Relaxed point defects in SrBi2O4 (C2/m)

Each is one defect in a periodic cell, named by the atoms that it adds and removes. Nearby atoms may have rearranged, and its site needn't be the most stable one. Unless it was free, the lattice is the bulk crystal's, which may come from another functional.

Ti in place of one Sr atom (Bi16O32Sr7Ti, charge +1, atomic moments summing to 0.7 μB), loosely relaxed in HSE06:
56
Lattice="0.4813 -8.6559 -5.9718 -0.4813 -8.6559 5.9718 -9.1273 -2.164 -6.1495" pbc="T T T"
Sr -3.857 -8.753 -7.817
Bi -7.087 -10.845 -7.199
Bi -7.164 -6.53 -7.173
Bi -7.133 -15.124 -7.119
O -5.15 -6.649 -7.099
O -5.094 -10.837 -6.923
O -7.356 -12.996 -6.519
O -7.349 -8.667 -6.529
O -7.142 -4.318 -6.518
O -3.405 -8.75 -5.329
O -8.154 -2.161 -5.348
O -3.344 -12.834 -5.245
O -7.495 -10.829 -5.06
O -7.231 -15.197 -4.966
Bi -1.406 -8.574 -4.972
O -7.378 -6.467 -5.023
Sr -4.588 -14.862 -4.581
Sr -4.634 -6.72 -4.615
Bi -7.928 -4.284 -4.568
Bi -7.684 -17.439 -4.513
Sr -4.668 -10.774 -4.524
Bi -7.771 -12.972 -4.42
Bi -7.776 -8.684 -4.436
O -5.878 -18.184 -3.803
O -5.998 -3.712 -3.697
O -5.921 -8.704 -3.567
O -5.925 -12.853 -3.545
O -3.499 -2.261 -3.293
O -3.16 -15.053 -2.552
O -3.17 -6.497 -2.6
O -3.376 -10.772 -2.404
Bi -1.479 -10.786 -1.665
Bi -1.319 -6.541 -1.742
Sr -4.335 -4.283 -1.722
Bi -1.324 -2.123 -1.685
Bi -1.354 -15.011 -1.622
Sr -4.494 -12.995 -1.543
Sr -4.501 -8.621 -1.464
Bi -7.55 -10.851 -1.222
O -1.596 -4.327 -1.151
O -1.612 -17.225 -1.127
O -1.754 -8.634 -1.06
O -5.608 -6.334 -1.092
O -1.864 -12.918 -0.984
O -7.61 -8.698 -0.57
O -5.653 -10.852 -0.356
O -1.818 -10.757 0.436
O -1.66 -6.463 0.375
O -1.81 -15.068 0.479
O -1.094 -2.166 0.46
O -4.227 -12.928 0.885
O -4.017 -8.372 0.897
Bi -1.826 -4.338 0.988
Bi -2.201 -12.831 1.147
Bi -2.037 -8.596 1.098
Ti -5.356 -11.101 1.553

Ti in place of one Sr atom (Bi16O32Sr7Ti), loosely relaxed in HSE06:
56
Lattice="0.4813 -8.6559 -5.9718 -0.4813 -8.6559 5.9718 -9.1273 -2.164 -6.1495" pbc="T T T"
O -7.739 -10.793 -11.325
Sr -3.895 -8.659 -7.605
Bi -7.125 -15.072 -7.289
Bi -7.076 -10.808 -7.235
Bi -7.171 -6.496 -7.056
O -5.09 -10.804 -6.918
O -5.139 -6.652 -6.877
O -7.349 -12.978 -6.616
O -7.331 -8.667 -6.493
O -6.917 -4.291 -6.396
O -3.211 -12.785 -5.475
O -7.205 -15.177 -5.127
O -7.5 -10.855 -5.085
O -3.4 -8.779 -5.13
O -3.584 -4.607 -4.959
Bi -1.357 -8.704 -4.916
O -7.353 -6.468 -4.899
Sr -4.484 -14.827 -4.756
Bi -7.964 -17.235 -4.648
Bi -7.754 -13 -4.473
Sr -4.639 -10.882 -4.53
Sr -4.646 -6.773 -4.459
Bi -7.762 -4.16 -4.482
Bi -7.795 -8.718 -4.428
O -6.157 -17.763 -3.684
O -5.956 -3.274 -3.749
O -5.885 -12.944 -3.609
O -5.958 -8.83 -3.556
O -3.236 -15.149 -2.569
O -2.994 -6.34 -2.527
O -3.433 -10.938 -2.356
Sr -4.243 -4.046 -2
Bi -1.383 -15.164 -1.699
Bi -1.546 -10.897 -1.587
Sr -4.522 -8.704 -1.589
Bi -1.144 -2.269 -1.587
Bi -1.297 -6.703 -1.464
Sr -4.617 -13.049 -1.372
O -5.592 -6.301 -1.354
Bi -7.668 -10.882 -1.244
O -1.753 -17.361 -1.089
O -1.818 -13.067 -0.981
O -2.007 -8.791 -0.923
O -0.833 -4.538 -0.804
O -7.857 -8.663 -0.69
O -5.745 -10.698 -0.362
O -1.565 -15.206 0.453
O -1.908 -10.932 0.51
O -2.012 -6.593 0.547
O -1.086 -2.211 0.6
O -4.4 -8.595 0.794
Bi -1.762 -4.399 1.093
Bi -2.08 -13.089 1.188
Bi -2.413 -8.878 1.23
Ti -5.513 -10.396 1.53
O -4.075 -10.477 2.552

Hf in place of one Bi atom (Bi15HfO32Sr8, charge +1), loosely relaxed in r2SCAN+rVV10:
56
Lattice="0.4813 -8.6559 -5.9718 -0.4813 -8.6559 5.9718 -9.1273 -2.164 -6.1495" pbc="T T T"
Sr -3.81 -8.665 -7.626
Bi -7.067 -6.513 -7.484
Bi -7.113 -15.136 -7.155
Bi -7.011 -10.829 -7.211
O -5.07 -6.417 -7.075
O -4.993 -10.817 -6.955
O -7.179 -8.573 -6.604
O -7.166 -12.985 -6.538
O -7.476 -6.138 -5.382
O -1.231 -10.819 -5.315
O -7.574 -2.564 -5.313
O -3.496 -8.66 -5.172
O -7.429 -10.721 -5.052
O -7.606 -15.239 -5.021
O -3.561 -12.971 -4.99
Bi -1.504 -8.647 -4.774
Bi -7.793 -8.576 -4.568
Sr -4.668 -6.469 -4.581
Bi -7.847 -17.399 -4.513
Sr -4.721 -10.774 -4.469
Sr -4.764 -15.153 -4.396
Bi -7.931 -12.952 -4.429
Bi -7.87 -4.382 -4.216
O -6.005 -8.51 -3.569
O -6.054 -17.425 -3.516
O -5.969 -4.345 -3.469
O -6.143 -13.027 -3.431
O -2.725 -2.076 -2.69
O -3.025 -15.222 -2.57
O -3.133 -10.762 -2.551
O -3.165 -6.468 -2.528
O -8.987 -13.035 -1.976
Sr -4.276 -12.968 -1.678
Bi -1.226 -15.176 -1.58
Bi -1.302 -10.758 -1.627
Sr -4.423 -8.639 -1.567
Bi -1.34 -6.459 -1.584
Sr -4.385 -4.404 -1.514
Bi -7.615 -10.839 -1.419
Hf -1.315 -2.173 -1.354
O -1.573 -12.981 -1.03
O -5.626 -10.947 -0.997
O -1.667 -8.613 -0.989
O -1.486 -17.422 -0.936
O -1.667 -4.211 -0.95
O -5.6 -6.514 -0.85
O -7.71 -8.771 -0.576
O -1.911 -10.799 0.422
O -1.802 -15.154 0.474
O -1.863 -6.463 0.485
O -3.986 -12.989 0.803
O -4.066 -8.656 0.897
Bi -1.983 -12.938 1.13
Bi -2.059 -8.674 1.19
Bi -2.022 -4.346 1.224
Sr -5.131 -10.875 1.475

Hf in place of one Bi atom (Bi15HfO32Sr8, charge -1), loosely relaxed in r2SCAN+rVV10:
56
Lattice="0.4813 -8.6559 -5.9718 -0.4813 -8.6559 5.9718 -9.1273 -2.164 -6.1495" pbc="T T T"
O -6.788 -10.639 -10.624
Sr -3.776 -8.571 -7.73
Bi -6.83 -6.62 -7.625
Bi -6.934 -10.917 -7.305
O -4.877 -10.782 -7.259
Bi -7.228 -15.093 -7.195
O -4.886 -6.447 -7.015
O -7.132 -8.685 -6.741
O -6.786 -13.018 -6.509
O -1.349 -10.806 -5.421
O -3.368 -8.606 -5.312
O -7.294 -6.481 -5.3
O -8.084 -15.02 -5.195
O -7.099 -10.743 -5.144
O -3.638 -12.906 -4.947
Bi -1.397 -8.66 -4.841
Sr -4.586 -10.626 -4.643
Bi -7.65 -8.609 -4.644
Sr -4.65 -6.488 -4.581
Bi -7.744 -4.464 -4.538
Bi -8.001 -17.254 -4.419
Sr -4.699 -15.107 -4.416
Bi -7.919 -12.894 -4.415
O -5.847 -8.579 -3.646
O -5.909 -4.471 -3.518
O -6.296 -16.681 -3.299
O -6.267 -13.375 -3.253
O -2.883 -15.27 -2.65
O -3.133 -10.758 -2.588
O -9.247 -13.231 -2.452
O -3.28 -6.534 -2.485
Sr -4.281 -12.94 -1.666
Bi -1.085 -15.154 -1.629
Bi -1.309 -10.712 -1.636
Sr -4.545 -8.733 -1.507
Bi -1.461 -6.487 -1.549
Sr -4.611 -4.568 -1.452
Hf -1.377 -2.191 -1.488
O -1.567 -12.967 -1.088
O -1.24 -17.436 -0.95
O -1.789 -8.624 -0.952
O -1.865 -4.194 -1.032
Bi -7.685 -11.066 -0.9
O -5.615 -10.97 -0.869
O -5.724 -6.683 -0.788
O -7.942 -8.655 -0.502
O -1.698 -15.166 0.413
O -1.9 -10.807 0.425
O -2.111 -6.442 0.471
O -3.922 -13.006 0.795
O -4.201 -8.724 0.994
Bi -1.897 -12.95 1.09
Bi -2.082 -4.314 1.169
Bi -2.184 -8.741 1.279
Sr -5.145 -11.024 1.59
O -3.162 -10.459 3.117

Hf in place of one Bi atom (Bi15HfO32Sr8, atomic moments summing to 0.7 μB), loosely relaxed in r2SCAN+rVV10:
56
Lattice="0.4813 -8.6559 -5.9718 -0.4813 -8.6559 5.9718 -9.1273 -2.164 -6.1495" pbc="T T T"
Sr -3.799 -8.623 -7.64
Bi -7.032 -6.634 -7.44
Bi -6.99 -10.898 -7.283
Bi -7.109 -15.058 -7.212
O -4.956 -10.812 -7.08
O -5.045 -6.439 -7.004
O -7.217 -8.683 -6.652
O -7.026 -12.975 -6.514
O -1.294 -10.829 -5.356
O -7.441 -6.449 -5.299
O -3.486 -8.67 -5.195
O -7.583 -15.134 -5.068
O -7.33 -10.761 -5.111
O -3.568 -12.977 -5.046
O -7.447 -2.16 -4.99
Bi -1.497 -8.657 -4.796
Bi -7.762 -8.64 -4.563
Bi -7.882 -17.284 -4.453
Sr -4.715 -10.793 -4.535
Sr -4.688 -6.5 -4.542
Bi -7.825 -4.404 -4.453
Sr -4.786 -15.121 -4.43
Bi -7.887 -12.932 -4.391
O -5.957 -8.592 -3.578
O -5.992 -4.418 -3.477
O -6.086 -17.187 -3.436
O -6.085 -13.017 -3.409
O -2.745 -2.059 -2.728
O -3.028 -15.199 -2.588
O -3.143 -10.792 -2.562
O -3.144 -6.493 -2.543
O -9.082 -13.147 -2.133
Bi -1.227 -15.151 -1.591
Sr -4.322 -12.948 -1.629
Bi -1.306 -10.774 -1.636
Sr -4.424 -8.671 -1.563
Bi -1.331 -6.479 -1.576
Sr -4.394 -4.437 -1.55
Hf -1.343 -2.195 -1.397
Bi -7.649 -10.778 -1.167
O -1.607 -12.98 -1.027
O -1.692 -8.631 -0.989
O -1.692 -4.233 -0.972
O -1.43 -17.429 -0.948
O -5.629 -10.878 -0.9
O -5.591 -6.547 -0.901
O -7.825 -8.66 -0.582
O -1.895 -10.808 0.428
O -1.845 -15.16 0.451
O -1.88 -6.477 0.484
O -4.014 -12.965 0.854
O -4.087 -8.668 0.92
Bi -2.003 -12.934 1.141
Bi -2.076 -8.692 1.197
Bi -2.037 -4.347 1.204
Sr -5.196 -10.859 1.565

Hf in place of one Bi atom (Bi15HfO32Sr8, charge +1), loosely relaxed in HSE06:
56
Lattice="0.4813 -8.6559 -5.9718 -0.4813 -8.6559 5.9718 -9.1273 -2.164 -6.1495" pbc="T T T"
Sr -3.832 -8.674 -7.62
Bi -7.108 -6.523 -7.425
Bi -7.039 -10.827 -7.17
Bi -7.141 -15.136 -7.116
O -5.125 -6.416 -7.051
O -5.035 -10.824 -6.934
O -7.227 -8.572 -6.577
O -7.222 -12.983 -6.529
O -1.219 -10.819 -5.308
O -7.494 -6.128 -5.341
O -7.595 -2.572 -5.277
O -3.463 -8.654 -5.185
O -7.601 -15.238 -5.002
O -3.521 -12.974 -5.016
O -7.436 -10.722 -5.036
Bi -1.478 -8.636 -4.812
Sr -4.642 -6.464 -4.582
Bi -7.819 -17.384 -4.483
Sr -4.688 -10.776 -4.474
Bi -7.77 -8.591 -4.535
Sr -4.731 -15.156 -4.41
Bi -7.904 -12.954 -4.414
Bi -7.837 -4.377 -4.17
O -6.016 -17.432 -3.55
O -5.975 -8.514 -3.598
O -6.099 -13.019 -3.487
O -5.936 -4.338 -3.487
O -2.756 -2.084 -2.665
O -3.071 -15.225 -2.528
O -3.177 -10.762 -2.517
O -3.19 -6.465 -2.497
O -8.985 -13.038 -1.954
Sr -4.323 -12.969 -1.672
Bi -1.332 -10.763 -1.666
Bi -1.258 -15.179 -1.605
Sr -4.445 -8.631 -1.571
Bi -1.357 -6.458 -1.607
Sr -4.393 -4.399 -1.515
Bi -7.653 -10.832 -1.367
Hf -1.32 -2.173 -1.351
O -1.576 -12.981 -1.069
O -5.676 -10.944 -0.979
O -1.648 -8.614 -1.026
O -1.652 -4.218 -0.957
O -1.477 -17.416 -0.946
O -5.637 -6.506 -0.846
O -7.758 -8.772 -0.554
O -1.867 -10.799 0.385
O -1.756 -15.146 0.451
O -1.819 -6.472 0.459
O -3.954 -12.992 0.781
O -4.022 -8.654 0.861
Bi -1.956 -12.936 1.075
Bi -2.024 -8.678 1.132
Bi -1.995 -4.356 1.185
Sr -5.091 -10.875 1.461

Hf in place of one Bi atom (Bi15HfO32Sr8, atomic moments summing to 0.7 μB), loosely relaxed in HSE06:
56
Lattice="0.4813 -8.6559 -5.9718 -0.4813 -8.6559 5.9718 -9.1273 -2.164 -6.1495" pbc="T T T"
Sr -3.825 -8.629 -7.634
Bi -7.076 -6.636 -7.372
Bi -7.136 -15.066 -7.172
Bi -7.009 -10.893 -7.245
O -4.99 -10.818 -7.059
O -5.099 -6.439 -6.977
O -7.245 -8.679 -6.624
O -7.076 -12.975 -6.512
O -1.272 -10.829 -5.352
O -3.452 -8.667 -5.207
O -7.461 -6.456 -5.25
O -7.585 -15.136 -5.053
O -3.534 -12.978 -5.066
O -7.327 -10.764 -5.097
O -7.461 -2.157 -4.955
Bi -1.47 -8.649 -4.835
Sr -4.687 -10.792 -4.536
Bi -7.74 -8.651 -4.536
Sr -4.661 -6.496 -4.541
Bi -7.853 -17.276 -4.424
Sr -4.758 -15.127 -4.438
Bi -7.862 -12.935 -4.388
Bi -7.796 -4.399 -4.413
O -5.93 -8.596 -3.604
O -6.046 -17.199 -3.472
O -6.052 -13.017 -3.453
O -5.955 -4.414 -3.503
O -2.774 -2.062 -2.714
O -3.07 -15.203 -2.544
O -3.185 -10.791 -2.53
O -3.173 -6.489 -2.511
O -9.089 -13.142 -2.13
Bi -1.336 -10.776 -1.672
Bi -1.257 -15.153 -1.61
Sr -4.363 -12.949 -1.625
Sr -4.447 -8.665 -1.565
Bi -1.353 -6.477 -1.596
Sr -4.412 -4.435 -1.548
Hf -1.349 -2.192 -1.403
O -1.607 -12.978 -1.06
Bi -7.682 -10.771 -1.114
O -1.428 -17.422 -0.959
O -1.679 -8.631 -1.022
O -1.688 -4.237 -0.982
O -5.674 -10.872 -0.887
O -5.627 -6.542 -0.894
O -7.854 -8.667 -0.554
O -1.801 -15.151 0.434
O -1.85 -10.806 0.392
O -1.841 -6.483 0.462
O -3.979 -12.966 0.828
O -4.044 -8.668 0.886
Bi -1.976 -12.929 1.09
Bi -2.044 -8.696 1.143
Bi -2.014 -4.353 1.164
Sr -5.165 -10.858 1.55

Hf in place of one Bi atom (Bi15HfO32Sr8, charge -1), loosely relaxed in HSE06:
56
Lattice="0.4813 -8.6559 -5.9718 -0.4813 -8.6559 5.9718 -9.1273 -2.164 -6.1495" pbc="T T T"
O -6.787 -10.629 -10.608
Sr -3.786 -8.583 -7.733
Bi -6.844 -6.638 -7.582
Bi -6.947 -10.912 -7.272
Bi -7.252 -15.098 -7.161
O -4.906 -10.79 -7.233
O -4.913 -6.458 -6.991
O -7.148 -8.675 -6.724
O -6.842 -13.009 -6.51
O -1.324 -10.81 -5.417
O -3.339 -8.613 -5.327
O -7.297 -6.48 -5.299
O -8.068 -15.012 -5.174
O -7.092 -10.733 -5.131
O -3.614 -12.907 -4.965
Bi -1.373 -8.656 -4.884
Sr -4.565 -10.622 -4.643
Bi -7.622 -8.604 -4.631
Sr -4.619 -6.486 -4.575
Bi -7.714 -4.469 -4.506
Bi -7.984 -17.243 -4.403
Sr -4.693 -15.111 -4.412
Bi -7.895 -12.9 -4.408
O -5.821 -8.572 -3.671
O -5.87 -4.477 -3.538
O -6.284 -16.686 -3.301
O -6.238 -13.359 -3.28
O -2.917 -15.269 -2.613
O -3.183 -10.756 -2.555
O -9.252 -13.237 -2.452
O -3.304 -6.529 -2.456
Sr -4.313 -12.943 -1.655
Bi -1.346 -10.712 -1.668
Bi -1.111 -15.156 -1.646
Bi -1.485 -6.487 -1.561
Sr -4.579 -8.728 -1.507
Hf -1.383 -2.192 -1.497
Sr -4.636 -4.571 -1.448
O -1.566 -12.964 -1.114
O -1.787 -8.623 -0.971
O -1.873 -4.202 -1.035
Bi -7.701 -11.066 -0.846
O -5.648 -10.97 -0.85
O -5.755 -6.673 -0.775
O -7.963 -8.65 -0.48
O -1.672 -15.158 0.392
O -1.866 -10.802 0.393
O -2.07 -6.451 0.462
O -3.895 -13.008 0.776
Bi -1.88 -12.945 1.045
O -4.169 -8.726 0.965
Bi -2.069 -4.319 1.133
Bi -2.16 -8.744 1.23
Sr -5.124 -11.033 1.578
O -3.195 -10.473 3.129
O -1.719 -8.775 5.004

Sn in place of one Bi atom (Bi15O32SnSr8, charge +1), loosely relaxed in r2SCAN+rVV10:
56
Lattice="0.4813 -8.6559 -5.9718 -0.4813 -8.6559 5.9718 -9.1273 -2.164 -6.1495" pbc="T T T"
Sr -3.94 -8.456 -7.619
Bi -6.89 -10.845 -7.382
Bi -7.167 -6.535 -7.361
Bi -7.092 -15.131 -7.284
O -4.838 -10.822 -7.246
O -5.174 -6.329 -6.981
O -8.354 -4.328 -6.898
O -7.083 -8.632 -6.659
O -7.057 -12.975 -6.607
O -1.555 -10.821 -5.331
O -3.541 -13.051 -5.216
O -7.19 -10.785 -5.208
O -3.566 -8.568 -5.216
O -7.487 -6.406 -5.231
O -7.582 -2.268 -5.155
O -7.524 -15.133 -5.141
Bi -1.574 -8.565 -4.814
Bi -7.729 -12.912 -4.552
Sr -4.559 -10.826 -4.63
Bi -7.737 -8.695 -4.6
Bi -7.907 -17.27 -4.529
Sr -4.726 -15.154 -4.511
Sr -4.763 -6.462 -4.514
Bi -8.046 -4.368 -4.51
O -5.949 -13.005 -3.554
O -6.105 -17.297 -3.532
O -5.99 -8.594 -3.545
O -6.2 -4.347 -3.545
O -3.112 -15.144 -2.568
O -3.107 -6.515 -2.578
O -3.207 -10.805 -2.539
Bi -1.329 -10.816 -1.71
Sr -4.384 -4.502 -1.665
Bi -1.292 -15.072 -1.603
Sr -4.35 -12.931 -1.588
Sr -4.427 -8.742 -1.563
Bi -1.31 -6.59 -1.583
Bi -7.718 -10.781 -1.315
Sn -1.252 -2.167 -1.222
O -1.493 -17.413 -0.954
O -1.685 -12.959 -1.025
O -1.701 -8.692 -1.009
O -5.576 -6.566 -0.994
O -5.733 -10.947 -0.892
O -1.471 -4.236 -0.95
O -7.802 -8.674 -0.617
O -1.874 -15.13 0.438
O -1.727 -10.826 0.385
O -1.932 -6.518 0.446
O -4.042 -12.892 0.972
O -4.059 -8.783 0.953
Bi -2.025 -12.833 1.242
Bi -2.047 -8.818 1.238
Bi -2.033 -4.425 1.155
Sr -5.353 -10.846 1.548
O -2.612 -10.836 2.992

Sn in place of one Bi atom (Bi15O32SnSr8, charge -1), relaxed in r2SCAN+rVV10:
56
Lattice="0.4813 -8.6559 -5.9718 -0.4813 -8.6559 5.9718 -9.1273 -2.164 -6.1495" pbc="T T T"
Sr -3.868 -8.703 -7.616
Bi -7.103 -15.149 -7.26
Bi -7.128 -10.819 -7.252
Bi -7.096 -6.462 -7.248
O -5.088 -6.553 -6.982
O -5.128 -10.818 -6.947
O -7.354 -12.985 -6.601
O -7.359 -8.649 -6.586
O -7 -4.331 -6.486
O -1.297 -10.822 -5.606
O -7.477 -15.153 -5.109
O -3.552 -12.965 -5.127
O -7.502 -10.817 -5.1
O -3.541 -8.681 -5.131
O -7.489 -6.495 -5.098
O -7.492 -2.162 -5.103
Bi -1.517 -8.708 -4.911
Bi -7.836 -17.313 -4.501
Sr -4.745 -15.14 -4.5
Bi -7.881 -12.991 -4.492
Sr -4.773 -10.82 -4.493
Bi -7.854 -8.65 -4.493
Sr -4.732 -6.503 -4.52
Bi -7.793 -4.328 -4.494
O -6.004 -17.325 -3.565
O -6.017 -8.645 -3.56
O -6.053 -12.988 -3.528
O -6.001 -4.329 -3.5
O -3.149 -15.138 -2.587
O -3.143 -10.826 -2.598
O -3.144 -6.491 -2.592
O -3.142 -2.166 -2.59
Bi -1.311 -15.172 -1.667
Bi -1.306 -10.826 -1.682
Bi -1.305 -6.466 -1.667
Sn -1.321 -2.167 -1.728
Sr -4.412 -12.994 -1.617
Sr -4.367 -8.64 -1.64
Sr -4.348 -4.293 -1.633
Bi -7.573 -10.856 -1.278
O -1.694 -17.307 -1.078
O -1.661 -12.984 -1.062
O -1.649 -8.659 -1.066
O -1.698 -4.336 -1.072
O -5.563 -10.774 -1.016
O -5.581 -6.486 -0.988
O -7.803 -8.666 -0.62
O -1.784 -15.147 0.434
O -1.825 -10.82 0.403
O -1.783 -6.492 0.431
O -4.022 -12.995 0.829
O -4.014 -8.641 0.826
Bi -2.008 -12.977 1.098
Bi -2.001 -8.663 1.097
Bi -2.007 -4.28 1.067
Sr -5.201 -10.818 1.461

Sn in place of one Bi atom (Bi39O80SnSr20, atomic moments summing to 0.7 μB), relaxed in r2SCAN+rVV10:
140
Lattice="9.6086 10.8199 0.1777 -9.6086 10.8199 -0.1777 -0.9625 -8.6559 11.9435" pbc="T T T"
O -1.812 2.165 0.437
O -1.81 6.494 0.432
O -1.824 10.82 0.412
O -1.81 15.146 0.437
O 7.798 8.657 0.617
O -4.027 4.331 0.83
O -4.022 8.66 0.828
O -4.022 12.98 0.827
O -7.952 10.821 0.865
O 1.654 4.325 1.042
O 5.581 6.49 1.011
O 5.576 10.82 1.012
O 1.653 17.316 1.043
Bi -2.019 4.333 1.108
Bi -2.014 8.67 1.112
O 1.641 8.655 1.051
Bi -2.014 12.969 1.114
O 1.643 12.986 1.051
Bi -2.019 17.31 1.111
Bi 7.583 10.821 1.293
Sr -5.224 6.499 1.459
Bi -8.318 8.658 1.475
Sr -5.219 10.82 1.461
Sr 4.385 4.322 1.637
Sr 4.37 8.656 1.648
Sr 4.371 12.985 1.647
Bi 1.291 2.163 1.653
Bi 1.289 6.489 1.656
Bi 1.268 10.821 1.668
Bi 1.289 15.152 1.656
O -6.492 8.658 2.421
O 3.117 2.164 2.598
O 3.116 6.483 2.595
O 3.1 10.821 2.601
O 3.116 15.157 2.595
O -3.593 2.168 3.374
O -3.591 6.52 3.381
O -3.588 10.822 3.383
O -3.591 15.12 3.382
O 6.015 8.653 3.553
Bi -1.765 2.167 4.31
Sr -4.857 4.33 4.324
Bi -1.761 6.514 4.309
Sr -4.868 8.646 4.326
Sr -4.869 12.995 4.327
Bi -1.76 15.128 4.31
Sr 4.751 6.491 4.502
Bi 7.843 8.654 4.489
Sn -1.938 10.821 4.457
Sr 4.74 10.82 4.507
Bi -8.067 6.488 4.686
O -2.124 0 4.922
Bi 1.551 0 4.861
O -2.115 4.343 4.913
Bi 1.541 4.333 4.864
O -2.072 8.718 4.943
Bi 1.533 8.666 4.861
O -2.067 12.924 4.945
Bi 1.533 12.975 4.861
O -6.059 6.492 4.969
O -6.048 10.821 4.965
O 3.548 4.331 5.147
O 7.493 6.478 5.091
O 3.545 8.65 5.143
O 3.545 12.991 5.142
O -8.268 8.656 5.36
O 1.342 2.164 5.536
O 1.319 6.492 5.539
O 1.321 15.149 5.539
O 1.365 10.821 5.554
O -2.29 -2.171 6.398
O -2.29 2.172 6.398
O -2.293 6.513 6.386
O -2.285 10.821 6.482
O 7.316 4.308 6.566
O -4.508 -0.001 6.79
O -4.503 4.334 6.786
O -8.436 6.494 6.839
O -4.496 8.659 6.786
O 1.18 0 7.012
O 5.113 2.162 6.964
O 1.171 4.326 7.016
O 5.106 6.486 6.965
O 1.165 8.654 7.018
O 1.165 12.987 7.018
Bi -2.502 0.001 7.071
Bi -2.496 4.338 7.064
Bi -2.497 8.654 7.107
Bi -2.496 12.987 7.108
Bi 7.113 6.484 7.243
Sr -5.71 2.166 7.429
Sr -5.707 6.493 7.436
Bi -8.8 4.329 7.452
Bi 0.815 -2.161 7.626
Sr 3.906 0.001 7.614
Bi 0.815 2.162 7.625
Sr 3.9 4.328 7.613
Bi 0.808 6.492 7.629
Sr 3.9 8.655 7.609
Bi 0.81 10.821 7.631
O -6.971 4.33 8.391
O 2.643 -2.163 8.567
O 2.642 2.164 8.567
O 2.637 6.491 8.567
O 2.637 10.821 8.575
O -4.07 -2.167 9.341
O -4.071 2.166 9.332
O -4.067 6.499 9.341
O -4.079 10.821 9.355
O 5.538 4.324 9.521
Bi -2.246 -2.162 10.289
Sr -5.33 0.001 10.302
Bi -2.246 2.165 10.276
Sr -5.329 4.327 10.302
Bi -2.244 6.49 10.295
Sr -5.34 8.66 10.31
Bi -2.25 10.822 10.296
Sr 4.266 2.163 10.489
Bi 7.361 4.328 10.472
Sr 4.271 6.491 10.481
Bi -8.538 2.164 10.655
Bi 1.066 -4.327 10.834
Bi 1.055 0.004 10.843
Bi 1.058 4.325 10.842
Bi 1.066 8.656 10.834
O -2.61 -4.329 10.899
O -2.605 0.001 10.894
O -6.532 2.166 10.943
O -2.605 4.329 10.897
O -6.535 6.492 10.94
O -2.611 8.658 10.902
O 3.063 0.002 11.127
O 6.994 2.165 11.084
O 3.066 4.327 11.124
O 3.073 8.657 11.119
O -8.754 4.328 11.331
O 0.853 -2.164 11.513
O 0.839 2.165 11.519
O 0.853 6.493 11.513
O 0.854 10.821 11.51

Sn in place of one Bi atom (Bi15O32SnSr8, charge +1), loosely relaxed in HSE06:
56
Lattice="0.4813 -8.6559 -5.9718 -0.4813 -8.6559 5.9718 -9.1273 -2.164 -6.1495" pbc="T T T"
Sr -3.967 -8.464 -7.608
Bi -6.922 -10.849 -7.333
Bi -7.2 -6.556 -7.317
Bi -7.129 -15.125 -7.23
O -4.886 -10.83 -7.22
O -5.22 -6.339 -6.969
O -8.329 -4.328 -6.889
O -7.115 -12.972 -6.586
O -7.127 -8.642 -6.634
O -1.517 -10.819 -5.339
O -3.493 -13.052 -5.234
O -7.199 -10.788 -5.183
O -3.526 -8.567 -5.229
O -7.515 -6.411 -5.209
O -7.534 -15.134 -5.106
O -7.598 -2.268 -5.135
Bi -1.541 -8.562 -4.85
Sr -4.531 -10.829 -4.632
Bi -7.719 -8.702 -4.571
Bi -7.878 -17.266 -4.495
Sr -4.688 -15.151 -4.516
Bi -7.71 -12.913 -4.523
Sr -4.744 -6.462 -4.526
Bi -8.011 -4.365 -4.498
O -6.066 -17.301 -3.562
O -5.912 -13.007 -3.601
O -5.959 -8.591 -3.58
O -6.171 -4.349 -3.584
O -3.151 -15.156 -2.521
O -3.244 -10.805 -2.511
O -3.146 -6.502 -2.542
Bi -1.364 -10.819 -1.734
Sr -4.41 -4.502 -1.652
Bi -1.32 -15.067 -1.615
Sr -4.399 -12.935 -1.592
Sr -4.451 -8.726 -1.573
Bi -1.336 -6.593 -1.606
Bi -7.745 -10.76 -1.273
Sn -1.225 -2.166 -1.233
O -1.46 -17.405 -0.958
O -1.699 -12.956 -1.046
O -1.699 -8.694 -1.033
O -5.621 -6.557 -0.975
O -1.438 -4.24 -0.959
O -5.769 -10.936 -0.893
O -7.843 -8.668 -0.589
O -1.831 -15.124 0.428
O -1.706 -10.827 0.357
O -1.884 -6.523 0.429
O -4.022 -12.893 0.936
O -4.029 -8.783 0.914
Bi -1.994 -4.426 1.114
Bi -2.013 -12.837 1.192
Bi -2.027 -8.817 1.188
Sr -5.327 -10.847 1.521
O -2.618 -10.835 3.012
